Relaxed structures from a DFT study of HBr adsorbed on Si0.5Ge0.5(100)-(2×1), with one Cl on each dimer atom

They can include metastable forms and reference structures, such as a clean host or a free molecule. Learned potentials proposed many of the starting structures, and made any amorphous part.

A slab (BrCl8Ge28H17Si28), relaxed in r2SCAN+rVV10 with the first 32 atoms held:
82
Lattice="11.0667 0 0 0 11.0667 0 0 0 28" pbc="T T F"
H 3.596 0.844 5.008
H 9.13 0.837 5.006
H 4.705 1.918 5.013
H 10.255 1.961 5.027
H 0.814 3.579 5.035
H 6.37 3.603 5.013
H 1.926 4.693 5.019
H 7.489 4.716 5.039
H 9.122 6.337 5.039
H 3.593 6.367 5
H 4.722 7.495 5.027
H 10.248 7.492 5.04
H 0.82 9.111 5.042
H 6.348 9.117 5.04
H 1.931 10.231 5.012
H 7.464 10.232 5.009
Ge 2.767 0 5.954
Ge 8.3 0 5.954
Si 0 2.767 5.954
Ge 5.533 2.767 5.954
Ge 2.767 5.533 5.954
Si 8.3 5.533 5.954
Si 0 8.3 5.954
Si 5.533 8.3 5.954
Si 1.383 1.383 7.337
Ge 6.917 1.383 7.337
Si 4.15 4.15 7.337
Ge 9.683 4.15 7.337
Si 1.383 6.917 7.337
Si 6.917 6.917 7.337
Ge 4.15 9.683 7.337
Ge 9.683 9.683 7.337
Si 2.725 2.805 8.667
Si 0.047 5.513 8.697
Ge 5.537 5.533 8.717
Ge 2.753 8.28 8.735
Si 8.259 8.301 8.682
Si 5.546 11.048 8.709
Ge 0.001 0.043 8.756
Ge 8.331 2.743 8.78
Ge 4.114 1.383 9.985
Ge 9.66 6.897 9.987
Si 1.366 4.125 10.12
Si 6.937 4.164 10.062
Si 1.4 9.702 10.059
Si 9.715 1.4 10.215
Ge 4.163 6.922 10.208
Ge 6.905 9.664 10.156
Ge 5.537 2.773 11.366
Si 8.281 5.541 11.376
Ge 11.055 8.321 11.365
Si 2.768 11.057 11.374
Si 0.035 2.765 11.565
Ge 2.729 5.491 11.589
Si 5.537 8.307 11.628
Ge 8.337 11.06 11.612
Si 1.434 1.295 12.825
Si 6.966 6.845 12.848
Si 4.102 9.768 12.844
Ge 6.832 1.414 12.925
Ge 4.218 4.096 12.931
Ge 9.654 4.227 12.862
Ge 1.296 6.964 12.916
Si 9.775 9.629 12.894
Si 5.014 0.444 14.127
Ge 3.269 2.181 14.113
Ge 7.761 3.322 14.131
Si 6.037 5.09 14.121
Si 10.552 6.033 14.147
Ge 8.816 7.777 14.08
Ge 2.251 8.877 14.093
Si 0.483 10.605 14.081
Cl 11.053 0.065 15.996
Cl 5.552 5.617 16.041
Cl 5.493 10.997 16.048
Cl 2.72 2.688 16.14
Cl 11.013 5.544 16.076
Cl 8.285 8.325 16.115
Cl 2.783 8.393 16.13
Cl 8.271 2.842 16.175
H 6.062 8.175 17.537
Br 5.473 8.279 18.828

A slab (BrCl8Ge28H17Si28), relaxed in r2SCAN+rVV10 with the first 32 atoms held:
82
Lattice="11.0667 0 0 0 11.0667 0 0 0 28" pbc="T T F"
H 3.596 0.844 5.008
H 9.13 0.837 5.006
H 4.705 1.918 5.013
H 10.255 1.961 5.027
H 0.814 3.579 5.035
H 6.37 3.603 5.013
H 1.926 4.693 5.019
H 7.489 4.716 5.039
H 9.122 6.337 5.039
H 3.593 6.367 5
H 4.722 7.495 5.027
H 10.248 7.492 5.04
H 0.82 9.111 5.042
H 6.348 9.117 5.04
H 1.931 10.231 5.012
H 7.464 10.232 5.009
Ge 2.767 0 5.954
Ge 8.3 0 5.954
Si 0 2.767 5.954
Ge 5.533 2.767 5.954
Ge 2.767 5.533 5.954
Si 8.3 5.533 5.954
Si 0 8.3 5.954
Si 5.533 8.3 5.954
Si 1.383 1.383 7.337
Ge 6.917 1.383 7.337
Si 4.15 4.15 7.337
Ge 9.683 4.15 7.337
Si 1.383 6.917 7.337
Si 6.917 6.917 7.337
Ge 4.15 9.683 7.337
Ge 9.683 9.683 7.337
Si 2.725 2.804 8.667
Si 0.047 5.513 8.697
Ge 5.537 5.533 8.717
Ge 2.753 8.281 8.735
Si 8.258 8.301 8.681
Si 5.546 11.048 8.71
Ge 0.001 0.044 8.757
Ge 8.331 2.743 8.779
Ge 4.113 1.383 9.987
Ge 9.659 6.897 9.986
Si 1.366 4.125 10.12
Si 6.937 4.163 10.061
Si 1.4 9.702 10.059
Si 9.715 1.401 10.215
Ge 4.163 6.922 10.208
Ge 6.905 9.665 10.155
Ge 5.537 2.774 11.368
Si 8.281 5.539 11.374
Ge 11.054 8.32 11.363
Si 2.768 11.056 11.375
Si 0.035 2.766 11.566
Ge 2.729 5.491 11.589
Si 5.536 8.308 11.627
Ge 8.336 11.062 11.612
Si 1.434 1.296 12.825
Si 6.966 6.844 12.843
Si 4.104 9.769 12.845
Ge 6.832 1.415 12.927
Ge 4.219 4.098 12.933
Ge 9.653 4.227 12.863
Ge 1.296 6.965 12.916
Si 9.775 9.632 12.891
Si 5.014 0.445 14.129
Ge 3.268 2.183 14.113
Ge 7.761 3.324 14.133
Si 6.038 5.093 14.125
Si 10.552 6.035 14.146
Ge 8.816 7.777 14.071
Ge 2.251 8.877 14.092
Si 0.483 10.606 14.08
Cl 11.052 0.049 15.998
Cl 5.556 5.627 16.04
Cl 5.497 10.999 16.048
Cl 2.709 2.689 16.137
Cl 10.998 5.567 16.084
Cl 8.238 8.311 16.1
Cl 2.752 8.389 16.134
Cl 8.278 2.845 16.175
H 10.126 8.3 17.767
Br 10.937 8.391 18.935
